Relaxed point defects in Ag2HgSnTeSe3 (Cm)

Each is one defect in a periodic cell, named by the atoms that it adds and removes. Nearby atoms may have rearranged, and its site needn't be the most stable one. Unless it was free, the lattice is the bulk crystal's, which may come from another functional.

One Se vacancy (Ag12Hg6Se17Sn6Te6, charge -2), loosely relaxed in r2SCAN+rVV10:
47
Lattice="8.6284 -4.2669 -6.1837 4.4341 -8.5339 6.2249 -4.4341 -8.5339 -6.2249" pbc="T T T"
Hg 5.722 -12.777 -9.723
Se 4.208 -8.617 -7.91
Te 3.989 -12.663 -7.585
Ag 4.487 -15.076 -6.209
Ag 0.19 -10.818 -6.179
Ag 4.37 -6.748 -6.08
Ag 4.457 -10.348 -5.899
Se 6.72 -14.784 -4.861
Se 6.783 -10.827 -4.829
Se -2.098 -6.313 -4.763
Se 6.515 -19.286 -4.747
Se 2.206 -15.028 -4.731
Se -2.087 -10.718 -4.723
Se 6.583 -6.312 -4.739
Se 2.181 -10.468 -4.557
Se 2.189 -6.633 -4.541
Hg 6.348 -16.979 -3.293
Hg 1.967 -12.768 -3.268
Hg 6.11 -8.619 -3.318
Hg 1.944 -4.333 -3.269
Sn 6.443 -12.808 -3.226
Hg 10.656 -12.782 -3.187
Sn 6.295 -4.271 -3.183
Sn 10.766 -17.057 -3.146
Sn 10.736 -8.527 -3.144
Sn 1.498 -8.553 -2.717
Se 4.362 -12.823 -1.751
Se 8.58 -8.467 -1.742
Se 4.255 -4.251 -1.657
Te 4.235 -17.029 -1.455
Te 8.52 -12.903 -1.37
Te -0.104 -12.561 -1.398
Te 4.095 -8.573 -1.445
Te -0.104 -4.51 -1.384
Ag 0.272 -9.914 -0.417
Ag 0.293 -7.186 -0.408
Ag 8.839 -10.456 -0.084
Ag 0.202 -2.069 -0.062
Ag 0.145 -14.989 -0.013
Ag 4.45 -6.256 0.044
Ag 4.646 -14.711 0.078
Ag 4.448 -10.898 0.066
Se 2.174 -10.722 1.444
Se 2.173 -6.322 1.442
Se 6.626 -10.603 1.509
Sn 6.465 -8.541 3.059
Se 4.393 -8.519 4.561

One Se vacancy (Ag12Hg6Se17Sn6Te6, charge -1, atomic moments summing to 0.6 μB), relaxed in r2SCAN+rVV10:
47
Lattice="8.6284 -4.2669 -6.1837 4.4341 -8.5339 6.2249 -4.4341 -8.5339 -6.2249" pbc="T T T"
Hg 5.782 -12.769 -9.674
Se 4.199 -8.625 -7.912
Te 3.993 -12.674 -7.577
Ag 4.494 -15.07 -6.193
Ag 0.2 -10.798 -6.174
Ag 4.317 -6.766 -6.07
Ag 4.411 -10.341 -5.882
Se 6.73 -14.785 -4.865
Se 6.512 -19.288 -4.756
Se 6.756 -10.817 -4.831
Se -2.128 -10.707 -4.759
Se -2.12 -6.31 -4.792
Se 6.544 -6.288 -4.75
Se 2.219 -15.034 -4.735
Se 2.156 -10.447 -4.506
Se 2.173 -6.657 -4.485
Hg 6.362 -16.987 -3.3
Hg 1.992 -12.795 -3.252
Hg 6.206 -8.588 -3.31
Hg 1.961 -4.314 -3.25
Sn 10.72 -17.055 -3.167
Sn 6.447 -12.81 -3.224
Hg 10.652 -12.788 -3.196
Sn 10.709 -8.525 -3.168
Sn 6.299 -4.257 -3.17
Sn 1.61 -8.555 -2.651
Se 4.368 -12.844 -1.747
Se 8.601 -8.473 -1.72
Se 4.263 -4.243 -1.638
Te 4.249 -17.021 -1.463
Te 8.525 -12.913 -1.374
Te -0.151 -12.564 -1.429
Te 4.176 -8.581 -1.441
Te -0.166 -4.5 -1.406
Ag 0.26 -9.943 -0.439
Ag 0.258 -7.15 -0.433
Ag 8.823 -10.483 -0.071
Ag 0.157 -2.068 -0.089
Ag 0.126 -14.979 -0.05
Ag 4.469 -10.908 0.042
Ag 4.466 -6.261 0.043
Ag 4.671 -14.716 0.093
Se 2.197 -10.745 1.426
Se 2.175 -6.314 1.424
Se 6.628 -10.604 1.512
Sn 6.469 -8.542 3.06
Se 4.379 -8.514 4.541

One Te vacancy (Ag12Hg6Se18Sn6Te5, charge -2), loosely relaxed in r2SCAN+rVV10:
47
Lattice="8.6284 -4.2669 -6.1837 4.4341 -8.5339 6.2249 -4.4341 -8.5339 -6.2249" pbc="T T T"
Sn 2.345 -12.785 -9.301
Se 4.219 -8.71 -7.991
Hg 5.105 -12.803 -7.6
Ag 4.362 -6.719 -6.314
Ag -0.138 -10.89 -6.245
Ag 4.533 -10.418 -6.055
Ag 4.544 -15.185 -6.03
Se 6.445 -19.337 -4.889
Se 2.182 -14.993 -4.855
Se 2.163 -10.592 -4.88
Se 6.496 -6.254 -4.878
Se 2.18 -6.514 -4.799
Se 6.709 -14.86 -4.696
Se 6.696 -10.716 -4.684
Se -2.145 -10.55 -4.573
Se -2.174 -6.501 -4.577
Hg 6.328 -17.217 -3.331
Hg 1.974 -12.741 -3.262
Hg 6.277 -8.347 -3.305
Sn 6.421 -12.791 -3.198
Hg 10.769 -12.772 -3.176
Sn 1.959 -8.563 -3.24
Hg 2.105 -4.342 -3.137
Se -0.221 -8.55 -1.981
Se 4.312 -12.847 -1.759
Se 8.641 -8.314 -1.778
Se 4.421 -4.252 -1.81
Te 4.214 -17.042 -1.528
Te -0.175 -12.866 -1.516
Te 4.164 -8.603 -1.518
Te -0.167 -4.212 -1.514
Te 8.573 -12.812 -1.433
Ag 0.194 -10.404 -0.23
Ag 8.765 -10.348 -0.17
Ag 0.178 -6.689 -0.217
Ag 4.428 -6.209 -0.117
Ag 4.465 -10.923 0.033
Ag 0.195 -15.133 0.129
Ag 4.356 -14.759 0.095
Ag 0.244 -1.933 0.082
Se 2.218 -10.747 1.442
Se 6.635 -10.602 1.446
Se 2.226 -6.308 1.419
Sn 2.128 -12.877 2.923
Sn 6.488 -8.52 2.949
Sn 2.115 -4.177 2.908
Se 4.448 -8.509 4.491

One Ag vacancy (Ag11Hg6Se18Sn6Te6, charge -1), loosely relaxed in r2SCAN+rVV10:
47
Lattice="8.6284 -4.2669 -6.1837 4.4341 -8.5339 6.2249 -4.4341 -8.5339 -6.2249" pbc="T T T"
Hg 6.226 -12.647 -9.49
Se 4.214 -8.518 -7.927
Te 4.089 -12.837 -7.688
Ag 4.427 -15.158 -6.178
Ag 0.021 -10.829 -6.219
Ag 4.373 -10.496 -6.218
Ag 4.393 -6.544 -6.212
Se 6.76 -19.33 -4.822
Se 6.583 -14.874 -4.75
Se 2.147 -6.512 -4.761
Se 2.206 -15.015 -4.729
Se 6.508 -10.764 -4.729
Se -2.198 -10.724 -4.743
Se 2.157 -10.648 -4.708
Se 6.545 -6.317 -4.747
Hg 6.339 -17.185 -3.282
Sn 10.725 -17.076 -3.2
Sn 6.361 -12.836 -3.2
Sn 1.986 -8.561 -3.206
Hg 6.36 -8.521 -3.185
Hg 1.993 -4.275 -3.203
Sn 6.384 -4.235 -3.234
Hg 1.879 -12.814 -3.084
Hg 10.831 -12.818 -3.078
Sn 10.754 -8.502 -3.139
Se 4.288 -12.842 -1.708
Se -0.098 -8.568 -1.729
Se 8.651 -8.574 -1.684
Se 4.313 -4.273 -1.728
Te 4.204 -17.043 -1.511
Te 8.531 -12.744 -1.458
Te 4.163 -8.516 -1.47
Te -0.185 -4.24 -1.469
Te -0.247 -13.095 -1.362
Ag 0.126 -10.671 -0.176
Ag 0.122 -1.829 -0.102
Ag 4.445 -10.869 0.004
Ag 0.111 -6.601 -0.003
Ag 4.343 -14.752 0.137
Ag 4.474 -6.201 0.073
Ag 8.956 -10.467 0.159
Se 1.997 -14.756 1.326
Se 6.622 -10.599 1.444
Se 2.223 -10.723 1.467
Se 2.231 -6.294 1.485
Sn 6.419 -8.552 3.011
Se 4.451 -8.291 4.587

One Hg vacancy (Ag12Hg5Se18Sn6Te6, charge -2), relaxed in r2SCAN+rVV10:
47
Lattice="8.6284 -4.2669 -6.1837 4.4341 -8.5339 6.2249 -4.4341 -8.5339 -6.2249" pbc="T T T"
Te 4.422 -12.798 -8.011
Se 4.232 -8.521 -7.9
Ag 4.371 -14.951 -6.336
Ag 4.372 -10.662 -6.316
Ag 4.397 -6.589 -6.15
Ag -0.077 -10.853 -6.093
Se 2.211 -14.995 -4.755
Se 6.507 -14.853 -4.763
Se 6.522 -10.752 -4.76
Se 2.191 -10.567 -4.776
Se 6.523 -19.308 -4.71
Se 2.153 -6.5 -4.737
Se 6.54 -6.285 -4.722
Se -2.173 -10.622 -4.555
Se -2.176 -6.437 -4.567
Hg 6.369 -17.07 -3.175
Sn 10.715 -17.104 -3.23
Sn 6.36 -12.803 -3.218
Hg 10.719 -12.799 -3.165
Hg 1.934 -12.741 -3.201
Sn 1.927 -8.549 -3.167
Hg 6.378 -8.52 -3.196
Sn 10.717 -8.5 -3.237
Hg 1.973 -4.32 -3.135
Sn 6.468 -4.266 -3.084
Se -0.25 -8.534 -1.924
Se 4.289 -12.837 -1.723
Se 8.669 -8.558 -1.678
Se 4.312 -4.231 -1.689
Te 4.174 -17.064 -1.45
Te -0.217 -12.824 -1.455
Te 8.512 -12.807 -1.452
Te 4.164 -8.53 -1.487
Te -0.228 -4.225 -1.442
Ag 0.1 -10.353 -0.105
Ag 0.109 -6.71 -0.113
Ag 4.45 -10.872 0.001
Ag 4.475 -6.204 0.029
Ag 0.211 -15.102 0.11
Ag 4.353 -14.734 0.119
Ag 8.812 -10.496 0.073
Ag 0.232 -1.936 0.091
Se 2.207 -10.731 1.445
Se 2.208 -6.34 1.437
Se 6.574 -10.594 1.51
Sn 6.449 -8.511 3.026
Se 4.391 -8.512 4.542

One Hg vacancy (Ag12Hg5Se18Sn6Te6, charge -1, atomic moments summing to 0.7 μB), relaxed in r2SCAN+rVV10:
47
Lattice="8.6284 -4.2669 -6.1837 4.4341 -8.5339 6.2249 -4.4341 -8.5339 -6.2249" pbc="T T T"
Te 4.457 -12.801 -8.051
Se 4.215 -8.543 -7.882
Ag 4.383 -14.932 -6.33
Ag 4.38 -10.687 -6.322
Ag -0.081 -10.857 -6.087
Ag 4.399 -6.599 -6.148
Se 2.204 -14.994 -4.754
Se 6.516 -14.852 -4.758
Se 6.531 -10.752 -4.763
Se 2.185 -10.57 -4.777
Se 6.525 -19.3 -4.715
Se 2.146 -6.493 -4.737
Se 6.552 -6.289 -4.734
Se -2.186 -10.62 -4.555
Se -2.19 -6.438 -4.563
Hg 6.344 -17.069 -3.172
Sn 10.71 -17.104 -3.217
Sn 6.356 -12.798 -3.212
Hg 10.708 -12.796 -3.166
Hg 1.951 -12.745 -3.205
Sn 1.941 -8.545 -3.175
Hg 6.356 -8.517 -3.204
Sn 10.711 -8.498 -3.229
Hg 1.993 -4.312 -3.138
Sn 6.461 -4.269 -3.101
Se -0.252 -8.541 -1.925
Se 4.287 -12.841 -1.714
Se 8.652 -8.531 -1.665
Se 4.321 -4.229 -1.683
Te 4.163 -8.534 -1.476
Te 4.163 -17.065 -1.435
Te -0.203 -12.81 -1.449
Te 8.516 -12.808 -1.441
Te -0.212 -4.242 -1.433
Ag 0.109 -10.346 -0.112
Ag 0.121 -6.729 -0.121
Ag 4.445 -10.879 0.005
Ag 4.473 -6.204 0.027
Ag 0.213 -15.097 0.097
Ag 4.345 -14.734 0.121
Ag 8.812 -10.485 0.062
Ag 0.243 -1.934 0.06
Se 2.205 -6.335 1.444
Se 2.201 -10.734 1.458
Se 6.57 -10.596 1.51
Sn 6.449 -8.513 3.025
Se 4.38 -8.504 4.544

One Sn vacancy (Ag12Hg6Se18Sn5Te6, charge -4), loosely relaxed in r2SCAN+rVV10:
47
Lattice="8.6284 -4.2669 -6.1837 4.4341 -8.5339 6.2249 -4.4341 -8.5339 -6.2249" pbc="T T T"
Se 4.238 -8.543 -7.841
Te 4.136 -12.759 -7.747
Ag 4.344 -15.079 -6.202
Ag 0.217 -10.906 -6.089
Ag 4.296 -10.538 -6.044
Ag 4.248 -6.568 -6.045
Se 2.097 -15.011 -4.756
Se 6.501 -19.261 -4.714
Se 6.515 -14.874 -4.719
Se -2.126 -10.745 -4.722
Se 6.569 -10.731 -4.706
Se -2.166 -6.341 -4.695
Se 6.525 -6.333 -4.724
Se 2.176 -10.333 -4.593
Se 2.152 -6.741 -4.573
Hg 2.005 -12.57 -3.424
Hg 1.993 -4.478 -3.447
Hg 10.695 -12.758 -3.271
Sn 10.727 -17.057 -3.165
Sn 6.341 -12.781 -3.198
Sn 10.746 -8.545 -3.178
Sn 6.349 -4.288 -3.193
Hg 6.341 -17.052 -3.076
Hg -1.989 -8.588 -2.859
Hg 6.101 -8.55 -2.931
Se 0.338 -8.543 -1.871
Se 4.287 -12.855 -1.704
Te 3.705 -8.539 -1.701
Se 8.629 -8.522 -1.729
Se 4.279 -4.216 -1.717
Te -0.135 -12.811 -1.497
Te 8.552 -12.842 -1.484
Te -0.137 -4.251 -1.507
Te 4.13 -17.065 -1.381
Ag 4.433 -10.667 -0.183
Ag 4.49 -6.42 -0.22
Ag 0.069 -10.359 -0.106
Ag 0.086 -6.712 -0.112
Ag 0.148 -15.121 0.035
Ag 8.775 -10.487 0.018
Ag 0.152 -1.962 0.055
Ag 4.607 -14.709 0.17
Se 2.236 -10.76 1.423
Se 2.267 -6.278 1.387
Se 6.519 -10.577 1.454
Sn 6.469 -8.531 3.007
Se 4.376 -8.544 4.487

One Sn vacancy (Ag12Hg6Se18Sn5Te6, charge -3, atomic moments summing to 0.7 μB), loosely relaxed in r2SCAN+rVV10:
47
Lattice="8.6284 -4.2669 -6.1837 4.4341 -8.5339 6.2249 -4.4341 -8.5339 -6.2249" pbc="T T T"
Se 4.246 -8.536 -7.839
Te 4.158 -12.758 -7.726
Ag 4.33 -15.062 -6.158
Ag 0.207 -10.911 -6.122
Ag 4.378 -10.519 -6.057
Ag 4.308 -6.595 -6.01
Se -2.136 -10.756 -4.754
Se 6.511 -19.259 -4.717
Se 2.062 -15.011 -4.747
Se 6.52 -14.86 -4.699
Se 6.601 -10.725 -4.655
Se 2.202 -10.376 -4.657
Se -2.193 -6.328 -4.725
Se 6.568 -6.334 -4.708
Se 2.14 -6.693 -4.622
Hg 1.961 -12.585 -3.423
Hg 1.955 -4.467 -3.398
Sn 10.729 -17.061 -3.165
Sn 6.34 -12.78 -3.167
Hg 10.67 -12.755 -3.224
Sn 6.375 -4.277 -3.192
Hg 6.36 -17.072 -3.08
Hg -2.021 -8.562 -2.925
Hg 6.22 -8.463 -2.857
Se 0.408 -8.546 -2.11
Se 4.265 -12.811 -1.691
Te 3.767 -8.571 -1.749
Se 8.689 -8.528 -1.672
Se 4.293 -4.241 -1.719
Te -0.134 -12.669 -1.474
Te -0.155 -4.413 -1.466
Te 4.138 -17.06 -1.398
Te 8.531 -12.856 -1.431
Ag 4.447 -6.436 -0.233
Ag 4.411 -10.653 -0.127
Ag 0.02 -10.087 -0.109
Ag 0.003 -7.037 -0.093
Ag 0.135 -15.035 -0.036
Ag 0.161 -2.061 -0.032
Ag 4.582 -14.691 0.122
Ag 8.753 -10.51 0.064
Se 2.2 -10.746 1.437
Se 2.237 -6.304 1.387
Se 6.497 -10.587 1.496
Sn 6.441 -8.522 3.034
Sn 2.134 -4.278 2.985
Se 4.356 -8.547 4.537

One interstitial Se atom (Ag12Hg6Se19Sn6Te6, charge -2), loosely relaxed in r2SCAN+rVV10:
49
Lattice="8.6284 -4.2669 -6.1837 4.4341 -8.5339 6.2249 -4.4341 -8.5339 -6.2249" pbc="T T T"
Hg 5.919 -12.9 -9.801
Se 4.207 -8.516 -7.961
Te 4.084 -12.644 -7.75
Ag 0.153 -10.707 -6.357
Ag 4.392 -14.826 -6.084
Ag 4.592 -10.366 -6.132
Ag 4.522 -6.722 -6.088
Se -2.045 -10.707 -4.946
Se 2.278 -10.616 -4.873
Se 6.501 -19.258 -4.811
Se 2.202 -6.417 -4.78
Se -2.22 -6.278 -4.82
Se 6.686 -6.287 -4.773
Se 2.118 -14.887 -4.676
Se 6.575 -14.717 -4.696
Se 6.685 -10.768 -4.681
Sn 2.022 -8.557 -3.352
Hg 6.362 -17.039 -3.29
Sn 6.348 -4.242 -3.253
Sn 10.764 -17.096 -3.167
Hg 1.725 -12.675 -3.139
Sn 6.281 -12.742 -3.088
Hg 6.604 -8.522 -3.134
Hg 1.889 -4.296 -3.061
Hg 10.435 -12.613 -2.954
Sn 10.711 -9.715 -2.419
Se -0.195 -8.895 -2.236
Se 4.299 -4.217 -1.751
Se 4.152 -12.686 -1.708
Te 4.264 -8.424 -1.689
Te 4.216 -16.912 -1.546
Se 8.649 -8.347 -1.453
Te -0.254 -12.39 -1.297
Te -0.264 -4.419 -1.329
Te 8.288 -12.855 -1.195
Ag -0.236 -7.13 -0.406
Ag 0.1 -14.856 -0.168
Ag 4.348 -10.661 -0.051
Ag 0.268 -1.896 -0.122
Ag 4.478 -14.625 0.041
Ag 4.476 -6.164 0.049
Ag 8.624 -10.405 0.143
Ag 0.277 -9.965 0.224
Se 2.108 -7.346 0.798
Se 2.08 -4.799 1.212
Se 6.428 -10.578 1.589
Se 2.318 -10.68 1.687
Sn 6.405 -8.46 3.041
Se 4.351 -8.432 4.526

One interstitial Se atom (Ag12Hg6Se19Sn6Te6, charge -1, atomic moments summing to 0.7 μB), loosely relaxed in r2SCAN+rVV10:
49
Lattice="8.6284 -4.2669 -6.1837 4.4341 -8.5339 6.2249 -4.4341 -8.5339 -6.2249" pbc="T T T"
Hg 5.963 -13.091 -9.687
Se 4.208 -8.564 -7.976
Te 4.082 -12.681 -7.719
Ag 8.146 -11.239 -6.625
Ag 0.235 -10.583 -6.369
Ag 4.525 -6.744 -6.156
Ag 4.66 -10.408 -6.144
Ag 4.195 -14.782 -5.922
Se -2.002 -10.781 -5.032
Se 6.538 -19.249 -4.862
Se 2.33 -10.579 -4.841
Se -2.187 -6.409 -4.76
Se 2.243 -6.416 -4.783
Se 6.655 -6.277 -4.772
Se 1.868 -14.911 -4.748
Se 6.515 -14.685 -4.745
Se 6.686 -10.688 -4.567
Hg 6.398 -17.033 -3.351
Sn 2.106 -8.511 -3.313
Sn 6.377 -4.199 -3.272
Sn 10.729 -17.142 -3.232
Hg 1.707 -12.69 -3.205
Sn 6.29 -12.756 -3.065
Hg 1.964 -4.258 -3.098
Hg 6.768 -8.394 -3.034
Hg 10.582 -12.677 -2.88
Sn 10.781 -9.764 -2.388
Se -0.121 -8.827 -2.164
Se 4.133 -12.728 -1.721
Se 4.337 -4.153 -1.732
Te 4.234 -16.84 -1.615
Te 4.332 -8.502 -1.613
Se 8.795 -8.267 -1.418
Te -0.262 -4.379 -1.432
Te -0.229 -12.399 -1.31
Te 8.342 -12.835 -1.212
Ag 0.194 -14.81 -0.171
Ag 4.134 -6.209 -0.078
Ag 0.234 -1.98 -0.1
Ag 4.306 -10.774 0.001
Ag 4.477 -14.595 0.089
Ag 8.636 -10.399 0.128
Ag 0.234 -9.938 0.215
Se 1.897 -7.388 0.78
Se 2.047 -4.85 1.193
Se 6.438 -10.546 1.54
Se 2.26 -10.691 1.66
Sn 6.4 -8.452 3.011
Se 4.413 -8.451 4.585

One interstitial Te atom (Ag12Hg6Se18Sn6Te7, charge -2), loosely relaxed in r2SCAN+rVV10:
49
Lattice="8.6284 -4.2669 -6.1837 4.4341 -8.5339 6.2249 -4.4341 -8.5339 -6.2249" pbc="T T T"
Hg 6.226 -13.233 -9.43
Se 4.276 -8.491 -8.041
Te 4.109 -12.738 -7.734
Ag 0.298 -10.705 -6.569
Ag 4.387 -10.386 -6.276
Ag 4.614 -6.744 -6.14
Ag 4.44 -14.873 -5.978
Ag 8.623 -10.999 -5.84
Se -2.003 -10.56 -5.217
Se 6.614 -19.219 -4.92
Se 2.261 -6.519 -4.865
Se 6.792 -6.295 -4.857
Se 2.203 -10.696 -4.797
Se -2.231 -6.562 -4.791
Se 2.143 -14.935 -4.701
Se 6.688 -14.646 -4.741
Se 6.425 -10.693 -4.641
Hg 6.468 -17.01 -3.393
Sn 2.032 -8.585 -3.352
Sn 6.469 -4.212 -3.381
Hg 1.979 -4.363 -3.157
Hg 1.665 -12.847 -3.087
Sn 6.239 -12.735 -3.075
Hg 6.666 -8.427 -3.1
Hg 10.371 -12.785 -2.871
Sn 10.808 -9.774 -2.266
Se -0.077 -8.289 -2
Se 4.413 -4.272 -1.896
Te 4.299 -16.877 -1.662
Se 4.125 -12.781 -1.678
Te 4.266 -8.433 -1.689
Se 8.705 -8.314 -1.462
Te -0.211 -4.442 -1.444
Te -0.297 -12.175 -1.328
Te 8.26 -12.813 -1.145
Ag 0.23 -1.934 -0.4
Ag 0.272 -14.619 -0.266
Ag 4.304 -10.691 -0.102
Ag 4.492 -6.148 0.024
Ag 4.444 -14.669 0.132
Ag 8.654 -10.351 0.202
Ag 0.386 -9.742 0.183
Se 2.323 -7.676 0.944
Te 2.251 -4.716 1.167
Se 6.413 -10.587 1.529
Se 2.309 -10.84 1.633
Sn 2.179 -13.015 2.883
Sn 6.429 -8.51 3.017
Se 4.391 -8.278 4.491

One interstitial Te atom (Ag12Hg6Se18Sn6Te7, charge -1, atomic moments summing to 0.7 μB), loosely relaxed in r2SCAN+rVV10:
49
Lattice="8.6284 -4.2669 -6.1837 4.4341 -8.5339 6.2249 -4.4341 -8.5339 -6.2249" pbc="T T T"
Hg 6.106 -13.258 -9.437
Se 4.231 -8.539 -7.995
Te 4.078 -12.734 -7.684
Ag 0.342 -10.62 -6.56
Ag 4.42 -10.408 -6.172
Ag 4.61 -6.723 -6.177
Ag 4.348 -14.85 -5.875
Se -1.948 -10.593 -5.177
Se 6.608 -19.238 -4.891
Se 1.999 -14.945 -4.76
Se 6.67 -14.671 -4.772
Se 2.206 -10.662 -4.758
Se -2.201 -6.559 -4.757
Se 2.277 -6.501 -4.848
Se 6.732 -6.322 -4.786
Se 6.54 -10.712 -4.669
Hg 6.45 -17.008 -3.395
Sn 2.064 -8.552 -3.314
Sn 6.451 -4.221 -3.335
Hg 2.012 -4.357 -3.181
Hg 1.73 -12.874 -3.092
Sn 6.308 -12.753 -3.101
Hg 6.769 -8.522 -3.079
Hg 10.564 -12.86 -2.823
Sn 10.807 -9.802 -2.261
Se -0.106 -8.37 -2.018
Se 4.399 -4.231 -1.825
Te 4.28 -16.826 -1.672
Se 4.178 -12.775 -1.711
Te 4.333 -8.53 -1.677
Se 8.783 -8.251 -1.458
Te -0.236 -4.249 -1.539
Te -0.261 -12.24 -1.346
Te 8.336 -12.799 -1.193
Ag 0.266 -14.637 -0.198
Ag 0.213 -1.851 -0.192
Ag -0.032 -6.562 -0.058
Ag 4.299 -6.254 -0.094
Ag 4.315 -10.77 -0.029
Ag 4.459 -14.63 0.14
Ag 0.387 -9.807 0.122
Ag 8.686 -10.341 0.154
Se 2.175 -7.605 0.904
Te 2.168 -4.736 1.14
Se 6.455 -10.58 1.506
Se 2.269 -10.814 1.631
Sn 2.089 -13.001 2.89
Sn 6.434 -8.501 2.985
Se 4.433 -8.297 4.534

One interstitial Ag atom (Ag13Hg6Se18Sn6Te6, charge +1), relaxed in r2SCAN+rVV10:
49
Lattice="8.6284 -4.2669 -6.1837 4.4341 -8.5339 6.2249 -4.4341 -8.5339 -6.2249" pbc="T T T"
Hg 6.176 -12.787 -9.365
Se 4.224 -8.601 -7.919
Te 4.037 -12.75 -7.617
Ag -0.077 -10.88 -6.4
Ag 4.477 -15.114 -6.296
Ag 4.444 -6.616 -6.275
Ag 4.423 -10.449 -6.043
Se 2.284 -15.044 -4.777
Se 6.58 -14.949 -4.778
Se 2.04 -10.542 -4.765
Se 2.257 -6.436 -4.762
Se -2.235 -6.332 -4.76
Se 6.547 -6.311 -4.755
Se 6.554 -19.318 -4.729
Se 6.652 -10.788 -4.694
Se -2.124 -10.732 -4.722
Hg 6.358 -17.134 -3.166
Sn 10.723 -17.073 -3.185
Hg 1.872 -12.907 -3.223
Sn 6.487 -12.934 -3.219
Hg 10.726 -12.874 -3.192
Sn 10.695 -8.536 -3.184
Sn 1.915 -8.446 -3.215
Sn 6.347 -4.283 -3.177
Hg 1.906 -4.222 -3.233
Ag 4.295 -10.587 -3.133
Hg 6.382 -8.409 -3.115
Se 4.334 -12.98 -1.767
Se 4.239 -4.366 -1.761
Se -0.127 -8.578 -1.715
Se 8.645 -8.596 -1.663
Te 4.167 -17.007 -1.476
Te -0.222 -12.768 -1.455
Te -0.205 -4.199 -1.456
Te 8.583 -12.796 -1.435
Te 4.083 -8.312 -1.401
Ag 4.479 -10.835 -0.236
Ag 0.201 -6.561 -0.15
Ag 0.099 -15.123 -0.054
Ag 0.212 -10.468 0.071
Ag 8.823 -10.508 0.129
Ag 0.186 -1.883 0.071
Ag 4.471 -14.802 0.208
Ag 4.507 -5.975 0.289
Se 2.366 -10.78 1.432
Se 6.539 -10.587 1.412
Se 2.214 -6.335 1.476
Sn 6.448 -8.56 2.992
Se 4.386 -8.546 4.48

One interstitial Hg atom (Ag12Hg7Se18Sn6Te6, charge +2), loosely relaxed in r2SCAN+rVV10:
49
Lattice="8.6284 -4.2669 -6.1837 4.4341 -8.5339 6.2249 -4.4341 -8.5339 -6.2249" pbc="T T T"
Hg 6.304 -12.643 -9.129
Se 4.18 -8.745 -7.949
Te 4.037 -12.983 -7.613
Ag 7.139 -5.978 -7.231
Ag 4.384 -6.616 -6.525
Ag 0.03 -10.813 -6.437
Ag 4.207 -10.643 -6.138
Ag 8.658 -10.616 -6.103
Ag 4.506 -15.28 -6.044
Hg 8.763 -6.497 -4.903
Se 2.239 -15.105 -4.756
Se 6.688 -14.977 -4.753
Se 6.43 -10.917 -4.797
Se 2.376 -6.529 -4.75
Se -2.006 -6.427 -4.754
Se 6.53 -19.339 -4.734
Se 2.015 -10.685 -4.714
Se 6.241 -6.429 -4.569
Se -1.855 -10.838 -4.484
Hg 10.595 -12.913 -3.395
Hg 1.989 -4.287 -3.272
Sn 10.66 -17.166 -3.239
Hg 6.267 -17.122 -3.169
Sn 6.373 -12.962 -3.218
Hg 2.008 -12.937 -3.184
Sn 2.052 -8.588 -3.236
Sn 6.303 -4.225 -3.11
Sn 10.87 -8.77 -3.019
Hg 6.318 -9.077 -2.939
Se 4.316 -12.876 -1.733
Se 8.683 -8.53 -1.73
Se 0.032 -8.332 -1.672
Se 4.224 -4.372 -1.677
Te -0.224 -4.165 -1.555
Te 4.116 -16.98 -1.451
Te 8.551 -12.719 -1.5
Te 4.14 -8.524 -1.392
Te -0.069 -12.905 -1.324
Ag 0.146 -10.427 -0.23
Ag 4.434 -10.904 -0.045
Ag 4.695 -14.685 0.093
Ag 8.827 -10.414 0.082
Ag 4.52 -6.227 0.141
Ag 0.212 -15.215 0.245
Se 2.208 -10.876 1.364
Se 6.576 -10.639 1.417
Se 2.234 -6.357 1.398
Sn 6.414 -8.626 3.004
Se 4.298 -8.205 4.354

One interstitial Sn atom (Ag12Hg6Se18Sn7Te6, charge +4), loosely relaxed in r2SCAN+rVV10:
49
Lattice="8.6284 -4.2669 -6.1837 4.4341 -8.5339 6.2249 -4.4341 -8.5339 -6.2249" pbc="T T T"
Hg 6.055 -12.711 -9.389
Se 4.206 -8.473 -7.937
Te 4.011 -12.897 -7.56
Ag -0.148 -10.865 -6.469
Ag 4.576 -15.296 -6.377
Ag 4.347 -10.483 -6.362
Ag 4.449 -6.563 -6.237
Se 2.301 -15.267 -4.915
Se 6.652 -15.057 -4.859
Se -2.33 -6.311 -4.779
Se 2.248 -6.257 -4.787
Se 6.567 -6.148 -4.814
Se 6.725 -19.288 -4.722
Se -2.047 -10.693 -4.665
Se 2.03 -10.379 -4.668
Se 6.427 -10.808 -4.584
Sn 6.651 -13.111 -3.26
Sn 4.187 -10.739 -3.269
Hg 6.36 -17.189 -3.153
Sn 10.716 -17.073 -3.177
Hg 1.43 -13.604 -3.226
Sn 10.71 -8.551 -3.223
Sn 1.78 -8.185 -3.213
Hg 1.798 -4.217 -3.062
Sn 6.338 -4.192 -3.143
Hg 6.764 -7.913 -2.979
Se 4.324 -12.993 -1.978
Se -0.219 -8.424 -1.699
Se 4.227 -4.433 -1.725
Se 8.71 -8.855 -1.613
Te 4.156 -8.491 -1.572
Te 4.213 -16.948 -1.454
Te -0.226 -12.523 -1.471
Te 8.656 -12.764 -1.432
Te -0.311 -4.045 -1.343
Ag 0.131 -14.932 -0.276
Ag 4.506 -11.066 -0.079
Ag 0.178 -6.408 -0.138
Ag 0.284 -10.193 0.113
Ag 4.464 -6.099 0.241
Ag 0.31 -1.722 0.163
Ag 4.395 -14.809 0.327
Ag 8.902 -10.638 0.389
Se 2.376 -10.791 1.42
Se 6.576 -10.705 1.448
Se 2.192 -6.383 1.475
Hg 2.186 -8.661 3.012
Sn 6.492 -8.693 3.009
Se 4.44 -8.509 4.484
